Relaxed surfaces of PrNi5P2 (Immm)

Miller indices refer to the conventional cell with roughly a = 3.8 Å, b = 6.5 Å, c = 9.0 Å. A slab's termination, or an adsorbate's site, needn't be the most stable one. Unless it was free, the lattice is the bulk crystal's, which may come from another functional.

A (103) slab (25 Ni, 10 P and 5 Pr atoms), relaxed in r2SCAN:
40
Lattice="6.3952 0 0 -3.1976 7.1606 0 0 0 26.1813" pbc="T T F"
P 3.198 1.522 7.827
Pr 0 5.759 8.336
Ni 2.018 3.335 8.517
Ni 4.377 3.335 8.517
Ni 3.198 5.94 8.523
Ni 1.227 0.939 8.693
Ni 5.168 0.939 8.693
P 0 2.838 9.002
P 3.198 4.501 10.042
Ni -1.982 6.429 10.685
Ni 1.982 6.429 10.685
Pr 3.198 1.556 10.812
Ni 0 1.679 10.844
Ni -1.199 3.935 10.847
Ni 1.199 3.935 10.847
P 0 5.819 11.379
P 0 0.22 12.412
Ni 1.197 2.162 13.052
Ni 5.198 2.162 13.052
Ni 0 4.481 13.091
Pr 3.198 4.481 13.091
Ni -1.197 6.8 13.129
Ni 1.197 6.8 13.129
P 3.198 1.582 13.77
P 0 3.144 14.803
Ni 3.198 0.123 15.337
Ni -1.199 5.028 15.335
Ni 1.199 5.028 15.335
Pr 0 0.246 15.369
Ni 1.982 2.534 15.497
Ni 4.413 2.534 15.497
P 3.198 4.462 16.139
P 0 6.125 17.18
Ni 1.97 0.863 17.489
Ni 4.425 0.863 17.489
Ni 3.198 3.023 17.658
Ni -2.018 5.628 17.664
Ni 2.018 5.628 17.664
Pr 0 3.204 17.845
P 0 0.28 18.354

A (110) slab (40 Ni, 16 P and 8 Pr atoms), relaxed in r2SCAN:
64
Lattice="7.4022 0 0 0 8.9472 0 0 0 28.4415" pbc="T T F"
Pr 0.304 0 7.957
Ni 4.664 1.22 8.674
Ni 0.91 3.222 8.698
Ni 0.91 5.725 8.698
Ni 4.664 7.728 8.674
P 2.74 2.171 9.268
P 6.425 2.318 9.321
P 6.425 6.629 9.321
P 2.74 6.776 9.268
Ni 2.722 0 9.572
Ni 6.369 4.474 9.607
Ni 0.761 1.348 10.388
Ni 4.472 3.054 10.383
Ni 4.472 5.893 10.383
Ni 0.761 7.599 10.388
Pr 5.574 0 11.049
Pr 1.906 4.474 11.009
Ni 2.833 1.462 11.598
Ni 6.555 3.017 11.611
Ni 6.555 5.93 11.611
Ni 2.833 7.485 11.598
Ni 0.886 0 12.621
P 0.889 2.15 12.622
P 4.574 2.334 12.601
Ni 4.623 4.474 12.605
P 4.574 6.613 12.601
P 0.889 6.797 12.622
Ni 6.301 1.406 13.624
Ni 2.618 3.07 13.622
Ni 2.618 5.877 13.622
Ni 6.301 7.541 13.624
Pr 3.636 0 14.213
Pr 7.361 4.474 14.229
Ni 0.978 1.403 14.82
Ni 4.696 3.068 14.818
Ni 4.696 5.879 14.818
Ni 0.978 7.544 14.82
Ni 6.374 0 15.837
P 6.424 2.14 15.84
P 2.707 2.323 15.82
Ni 2.71 4.474 15.821
P 2.707 6.624 15.82
P 6.424 6.807 15.84
Ni 4.442 1.457 16.83
Ni 0.762 3.012 16.844
Ni 0.762 5.935 16.844
Ni 4.442 7.491 16.83
Pr 1.689 0 17.433
Pr 5.423 4.474 17.392
Ni 6.526 1.419 18.059
Ni 2.834 3.126 18.054
Ni 2.834 5.822 18.054
Ni 6.526 7.528 18.059
Ni 4.628 0 18.835
Ni 0.874 4.474 18.87
P 4.573 2.155 19.121
P 4.573 6.792 19.121
P 0.855 2.303 19.174
P 0.855 6.645 19.174
Ni 2.685 1.252 19.744
Ni 2.685 7.695 19.744
Ni 6.334 3.254 19.767
Ni 6.334 5.693 19.767
Pr 3.291 4.474 20.485

A (121) slab (25 Ni, 10 P and 5 Pr atoms), relaxed in r2SCAN:
40
Lattice="5.8061 0 0 -0.1089 7.8414 0 0 0 26.25" pbc="T T F"
P 3.38 0.002 7.936
Ni 3.796 5.695 8.11
Pr 4.67 2.615 8.315
Ni 1.595 1.279 8.523
Ni 1.861 4.159 8.62
Ni 1.619 6.658 8.661
P -0.03 5.311 8.921
Ni 5.156 7.619 9.093
P 2.238 2.626 10.116
Ni 2.985 0.387 10.202
Ni 0.35 3.968 10.677
Ni 0.54 1.456 10.808
Pr 3.444 5.267 10.838
Ni 0.589 6.567 10.89
P 4.772 0.112 11.367
Ni 4.041 2.395 11.382
Ni 1.719 3.039 12.428
P 1.029 5.24 12.581
Pr 2.325 0.082 13.125
Ni 5.174 4.003 13.125
Ni 5.027 6.61 13.075
Ni 5.322 1.396 13.175
P 3.513 2.766 13.669
Ni 2.824 4.967 13.822
P 5.685 0.052 14.883
Ni 0.502 5.611 14.868
Ni 3.953 1.439 15.36
Pr 1.099 2.739 15.412
Ni 4.002 6.55 15.442
Ni 4.192 4.038 15.573
Ni 1.558 7.619 16.048
P 2.304 5.38 16.134
Ni 5.192 0.387 17.157
P 4.572 2.695 17.329
Ni 2.923 1.348 17.59
Ni 2.682 3.847 17.63
Ni 2.947 6.727 17.727
Pr 5.678 5.391 17.935
Ni 0.746 2.311 18.141
P 1.271 0.163 18.314

A (100) slab (30 Ni, 12 P and 6 Pr atoms), relaxed in r2SCAN:
48
Lattice="6.3952 0 0 0 8.9472 0 0 0 24.8787" pbc="T T F"
Pr 0 0 7.714
P 3.198 2.135 7.707
P 3.198 6.812 7.707
Ni 3.198 0 7.982
Ni 1.253 3.167 8.03
Ni 5.142 3.167 8.03
Ni 1.253 5.78 8.03
Ni 5.142 5.78 8.03
Ni 1.988 1.349 9.64
Ni 4.408 1.349 9.64
P 0 2.29 9.64
Pr 3.198 4.474 9.608
P 0 6.657 9.64
Ni 1.988 7.599 9.64
Ni 4.408 7.599 9.64
Ni 0 4.474 9.792
Pr 0 0 11.532
P 3.198 2.136 11.485
Ni 1.202 3.036 11.507
Ni 5.193 3.036 11.507
Ni 1.202 5.912 11.507
Ni 5.193 5.912 11.507
P 3.198 6.811 11.485
Ni 3.198 0 11.601
Ni 0 4.474 13.278
Pr 3.198 4.474 13.347
Ni 1.995 1.438 13.371
Ni 4.4 1.438 13.371
P 0 2.338 13.394
P 0 6.61 13.394
Ni 1.995 7.509 13.371
Ni 4.4 7.509 13.371
Ni 3.198 0 15.087
P 3.198 2.183 15.238
Ni 1.21 3.125 15.239
Ni 5.185 3.125 15.239
Ni 1.21 5.822 15.239
Ni 5.185 5.822 15.239
P 3.198 6.764 15.238
Pr 0 0 15.27
Ni 1.945 1.307 16.849
Ni 4.45 1.307 16.849
Ni 1.945 7.641 16.849
Ni 4.45 7.641 16.849
Ni 0 4.474 16.896
P 0 2.338 17.172
Pr 3.198 4.474 17.164
P 0 6.609 17.172
